Relaxed point defects in LaSrCuTiO6 (Pmma)

Each is one defect in a periodic cell, named by the atoms that it adds and removes. Nearby atoms may have rearranged, and its site needn't be the most stable one. Unless it was free, the lattice is the bulk crystal's, which may come from another functional.

One O vacancy (Cu32La32O191Sr32Ti32), relaxed in r2SCAN+U:
319
Lattice="0 0 11.0276 -10.9562 0 -5.5138 0 -31.237 0" pbc="T T T"
O -10.921 -29.646 -5.46
O -10.921 -1.591 -5.46
O -9.587 -27.221 -4.372
O -9.587 -19.556 -4.362
O -9.587 -11.681 -4.362
O -9.587 -4.016 -4.372
Cu -9.587 -29.458 -4.147
Ti -9.587 -25.447 -4.148
Ti -9.587 -21.374 -4.133
Cu -9.587 -17.521 -4.14
Cu -9.587 -13.716 -4.14
Ti -9.587 -9.863 -4.133
Ti -9.587 -5.79 -4.148
Cu -9.587 -1.779 -4.147
O -9.587 -15.618 -3.915
O -9.587 -23.386 -3.823
O -9.587 -7.851 -3.823
O -10.903 -29.459 -2.799
O -8.271 -29.459 -2.799
O -5.485 -29.253 -2.759
O -8.216 -25.454 -2.764
O -5.479 -25.488 -2.752
O -8.212 -21.35 -2.755
O -8.217 -17.613 -2.756
O -8.217 -13.624 -2.756
O -8.212 -9.887 -2.755
O -8.216 -5.783 -2.764
O -5.479 -5.749 -2.752
O -5.485 -1.984 -2.759
O -10.903 -1.778 -2.799
O -8.271 -1.778 -2.799
O -6.843 -23.431 -1.665
O -6.843 -7.806 -1.665
O -6.849 -15.618 -1.597
O -6.75 0 -1.501
Cu -6.845 -29.346 -1.37
Sr -9.587 -27.637 -1.436
Sr -4.106 -27.587 -1.394
Ti -6.859 -25.481 -1.39
La -9.587 -23.426 -1.397
La -4.109 -23.435 -1.397
Ti -6.847 -21.372 -1.381
Sr -9.587 -19.256 -1.4
Sr -4.108 -19.255 -1.399
Cu -6.847 -17.52 -1.375
La -9.587 -15.618 -1.388
La -4.108 -15.618 -1.388
Cu -6.847 -13.717 -1.375
Sr -9.587 -11.981 -1.4
Sr -4.108 -11.981 -1.399
Ti -6.847 -9.865 -1.381
La -9.587 -7.811 -1.397
La -4.109 -7.802 -1.397
Ti -6.859 -5.756 -1.39
Sr -4.106 -3.65 -1.394
Sr -9.587 -3.6 -1.436
Cu -6.845 -1.891 -1.37
La -4.099 0 -1.376
La -9.587 0 -1.268
O -6.909 -27.313 -1.219
O -6.837 -19.562 -1.152
O -6.837 -11.675 -1.152
O -6.909 -3.924 -1.219
O -8.211 -29.504 0.002
O -5.467 -29.464 0.015
O -2.742 -29.516 0.001
O -8.216 -25.093 0
O -5.484 -25.131 0.001
O -2.739 -25.082 0.002
O -8.216 -21.77 0
O -5.475 -21.771 -0.001
O -2.741 -21.786 -0.001
O -8.217 -17.339 0
O -5.477 -17.336 0
O -2.739 -17.335 -0.002
O -8.217 -13.898 0
O -5.477 -13.901 0
O -2.739 -13.902 -0.002
O -8.216 -9.467 0
O -5.475 -9.466 -0.001
O -2.741 -9.451 -0.001
O -2.739 -6.155 0.002
O -8.216 -6.144 0
O -5.484 -6.106 0.001
O -5.467 -1.772 0.015
O -8.211 -1.733 0.002
O -2.742 -1.721 0.001
O -9.587 -27.301 1.132
O -4.1 -19.565 1.149
O -4.1 -11.672 1.149
O -9.587 -3.936 1.132
O -4.074 -27.299 1.159
O -9.587 -19.564 1.153
O -9.587 -11.673 1.153
O -4.074 -3.938 1.159
Cu -9.587 -29.318 1.376
Cu -4.109 -29.315 1.38
Sr -6.854 -27.587 1.383
Sr -1.329 -27.621 1.417
Ti -9.587 -25.485 1.379
Ti -4.104 -25.487 1.385
La -6.844 -23.431 1.39
La -1.369 -23.421 1.404
Ti -9.587 -21.373 1.379
Ti -4.111 -21.374 1.38
Sr -6.847 -19.256 1.397
Sr -1.366 -19.255 1.396
Cu -9.587 -17.52 1.375
Cu -4.107 -17.519 1.374
La -6.847 -15.618 1.385
La -1.368 -15.618 1.387
Cu -9.587 -13.717 1.375
Cu -4.107 -13.718 1.374
Sr -6.847 -11.981 1.397
Sr -1.366 -11.982 1.396
Ti -9.587 -9.863 1.379
Ti -4.111 -9.863 1.38
La -6.844 -7.806 1.39
La -1.369 -7.816 1.404
Ti -9.587 -5.752 1.379
Ti -4.104 -5.75 1.385
Sr -6.854 -3.65 1.383
Sr -1.329 -3.616 1.417
Cu -9.587 -1.919 1.376
Cu -4.109 -1.922 1.38
La -6.816 0 1.376
La -1.477 0 1.418
O -9.587 0 1.525
O -9.587 -15.618 1.597
O -4.11 -15.618 1.598
O -4.133 0 1.585
O -9.587 -23.438 1.674
O -4.139 -23.443 1.682
O -9.587 -7.799 1.674
O -4.139 -7.794 1.682
O -2.732 -29.253 2.755
O -10.952 -29.249 2.765
O -8.222 -29.249 2.765
O -5.476 -29.219 2.756
O -8.217 -25.511 2.755
O -5.476 -25.54 2.769
O -2.738 -25.488 2.762
O -0.001 -25.454 2.75
O -8.218 -21.37 2.757
O -5.474 -21.352 2.756
O -2.738 -21.381 2.752
O -0.005 -21.35 2.758
O -8.217 -17.615 2.757
O -5.478 -17.615 2.755
O -2.739 -17.612 2.755
O -0.001 -17.613 2.758
O -8.217 -13.622 2.757
O -5.478 -13.622 2.755
O -2.739 -13.625 2.755
O -0.001 -13.624 2.758
O -8.218 -9.867 2.757
O -5.474 -9.885 2.756
O -2.738 -9.856 2.752
O -0.005 -9.887 2.758
O -0.001 -5.783 2.75
O -8.217 -5.726 2.755
O -5.476 -5.697 2.769
O -2.738 -5.749 2.762
O -10.952 -1.988 2.765
O -8.222 -1.988 2.765
O -5.476 -2.018 2.756
O -2.732 -1.984 2.755
O -6.83 -23.435 3.81
O -1.374 -23.431 3.849
O -6.83 -7.802 3.81
O -1.374 -7.806 3.849
O -6.848 -15.618 3.912
O -1.368 -15.618 3.917
O -6.801 0 3.884
La -9.587 0 4.046
O -1.467 0 4.013
Cu -6.854 -29.344 4.147
Cu -1.372 -29.346 4.143
Sr -9.587 -27.596 4.135
Sr -4.111 -27.587 4.12
Ti -6.851 -25.486 4.137
Ti -1.358 -25.481 4.124
La -9.587 -23.412 4.105
La -4.109 -23.435 4.117
Ti -6.844 -21.376 4.13
Ti -1.371 -21.372 4.133
Sr -9.587 -19.257 4.117
Sr -4.109 -19.255 4.115
Cu -6.847 -17.52 4.138
Cu -1.371 -17.52 4.139
La -9.587 -15.618 4.126
La -4.109 -15.618 4.126
Cu -6.847 -13.717 4.138
Cu -1.371 -13.717 4.139
Sr -9.587 -11.98 4.117
Sr -4.109 -11.981 4.115
Ti -6.844 -9.861 4.13
Ti -1.371 -9.865 4.133
La -9.587 -7.825 4.105
La -4.109 -7.802 4.117
Ti -6.851 -5.751 4.137
Ti -1.358 -5.756 4.124
Sr -4.111 -3.65 4.12
Sr -9.587 -3.641 4.135
Cu -6.854 -1.893 4.147
Cu -1.372 -1.891 4.143
La -4.118 0 4.138
O -1.308 -27.313 4.295
O -1.308 -3.924 4.295
O -6.893 -27.303 4.409
O -6.845 -19.566 4.361
O -1.38 -19.562 4.362
O -6.845 -11.671 4.361
O -1.38 -11.675 4.362
O -6.893 -3.934 4.409
O -5.475 -29.516 5.515
O -2.75 -29.464 5.529
O -0.006 -29.504 5.516
O -5.478 -25.082 5.516
O -2.733 -25.131 5.514
O -0.001 -25.093 5.514
O -8.215 -25.038 5.505
O -8.214 -21.77 5.509
O -5.476 -21.786 5.513
O -2.742 -21.771 5.513
O -0.001 -21.77 5.514
O -8.216 -17.336 5.512
O -5.478 -17.335 5.512
O -2.74 -17.336 5.513
O 0 -17.339 5.514
O -8.216 -13.901 5.512
O -5.478 -13.902 5.512
O -2.74 -13.901 5.513
O 0 -13.898 5.514
O -8.214 -9.467 5.509
O -5.476 -9.451 5.513
O -2.742 -9.466 5.513
O -0.001 -9.467 5.514
O -8.215 -6.199 5.505
O -5.478 -6.155 5.516
O -2.733 -6.106 5.514
O -0.001 -6.144 5.514
O -2.75 -1.772 5.529
O -5.475 -1.721 5.515
O -0.006 -1.733 5.516
O -8.253 -29.646 5.567
O -8.253 -1.591 5.567
O -4.143 -27.299 6.672
O -4.117 -19.565 6.663
O -4.117 -11.672 6.663
O -4.143 -3.938 6.672
Cu -4.108 -29.315 6.894
Sr -6.888 -27.621 6.931
Sr -1.363 -27.587 6.896
Ti -4.113 -25.487 6.898
La -6.848 -23.421 6.918
La -1.373 -23.431 6.903
Ti -4.106 -21.374 6.893
Sr -6.851 -19.255 6.91
Sr -1.37 -19.256 6.911
Cu -4.11 -17.519 6.887
La -6.849 -15.618 6.901
La -1.37 -15.618 6.899
Cu -4.11 -13.718 6.887
Sr -6.851 -11.982 6.91
Sr -1.37 -11.981 6.911
Ti -4.106 -9.863 6.893
La -6.848 -7.816 6.918
La -1.373 -7.806 6.903
Ti -4.113 -5.75 6.898
Sr -6.888 -3.616 6.931
Sr -1.363 -3.65 6.896
Cu -4.108 -1.922 6.894
La -6.74 0 6.932
La -1.401 0 6.89
O -4.107 -15.618 7.112
O -4.084 0 7.099
O -4.078 -23.443 7.196
O -4.078 -7.794 7.196
O -2.741 -29.219 8.27
O -2.741 -25.54 8.283
O 0 -25.511 8.269
O -5.479 -21.381 8.266
O -2.743 -21.352 8.269
O 0 -21.37 8.27
O -5.478 -17.612 8.269
O -2.74 -17.615 8.269
O 0 -17.615 8.27
O -5.478 -13.625 8.269
O -2.74 -13.622 8.269
O 0 -13.622 8.27
O -5.479 -9.856 8.266
O -2.743 -9.885 8.269
O 0 -9.867 8.27
O -2.741 -5.697 8.283
O 0 -5.726 8.269
O -2.741 -2.018 8.27
O -1.387 -23.435 9.324
O -1.387 -7.802 9.324
O -1.37 -15.618 9.426
O -1.417 0 9.398
Ti -1.374 -21.376 9.644
Ti -1.374 -9.861 9.644
Cu -1.363 -29.344 9.661
Ti -1.366 -25.486 9.65
Cu -1.37 -17.52 9.651
Cu -1.37 -13.717 9.651
Ti -1.366 -5.751 9.65
Cu -1.363 -1.893 9.661
O -1.324 -27.303 9.923
O -1.372 -19.566 9.875
O -1.372 -11.671 9.875
O -1.324 -3.934 9.923
O -0.002 -25.038 11.018
O -0.003 -21.77 11.023
O -0.001 -17.336 11.026
O -0.001 -13.901 11.026
O -0.003 -9.467 11.023
O -0.002 -6.199 11.018
